Relaxed point defects in SrLa3Al4O12 (R-3m)

Each is one defect in a periodic cell, named by the atoms that it adds and removes. Nearby atoms may have rearranged, and its site needn't be the most stable one. Unless it was free, the lattice is the bulk crystal's, which may come from another functional.

One O vacancy (Al12La9O35Sr3), relaxed in r2SCAN:
59
Lattice="-2.6803 -1.5475 -8.751 -8.0408 -4.6424 0 0 9.2848 0" pbc="T T T"
O -9.33 -4.003 -8.703
O -10.644 -1.544 -8.746
Sr -2.77 -1.548 -8.744
O -6.75 5.271 -8.703
Al -2.662 1.529 -7.656
Al -5.378 6.169 -7.663
Al -8.043 1.392 -7.56
O -6.769 2.41 -6.663
La -5.31 -0.023 -6.589
O -4.006 2.334 -6.552
O -9.335 2.372 -6.627
La -2.725 4.611 -6.58
La -8.046 -4.581 -6.494
O -9.385 -2.362 -6.505
O -6.688 -2.357 -6.518
O -4.038 -2.317 -6.541
O -8.037 -0.033 -6.523
O -2.714 0.026 -6.519
O -5.325 4.678 -6.509
Al -8.032 -1.556 -5.452
Al -2.676 -1.538 -5.492
Al -5.375 3.104 -5.514
O -9.38 -5.411 -4.384
O -9.377 -0.774 -4.371
O -6.701 -0.774 -4.376
O -4.025 -0.773 -4.38
O -5.402 1.548 -4.439
La -2.68 1.547 -4.376
O -6.701 3.869 -4.376
O -4.021 3.864 -4.367
La -5.343 6.196 -4.408
O -2.68 6.19 -4.376
O -8 -3.096 -4.312
La -8.058 1.541 -4.344
Al -5.369 0.008 -3.299
Al -2.684 4.633 -3.259
Al -8.026 4.633 -3.237
La -5.355 3.033 -2.257
La -8.091 -1.524 -2.162
O -5.364 -1.514 -2.228
La -2.635 -1.516 -2.172
O -6.713 0.81 -2.233
O -4.017 0.814 -2.246
O -1.355 0.761 -2.199
O -8.077 3.059 -2.242
O -2.647 3.069 -2.232
O -1.323 5.412 -2.21
O -6.632 5.328 -2.088
O -4.067 5.365 -2.124
Al -5.358 -2.94 -1.191
Al -8.024 1.568 -1.088
Al -2.698 1.566 -1.095
Sr -5.361 0 0
O -2.757 -0.004 -0.006
O -1.34 2.321 0
O -6.651 2.466 -0.048
O -4.071 2.456 -0.048
Sr -2.591 4.642 -0.007
O -1.34 6.964 0
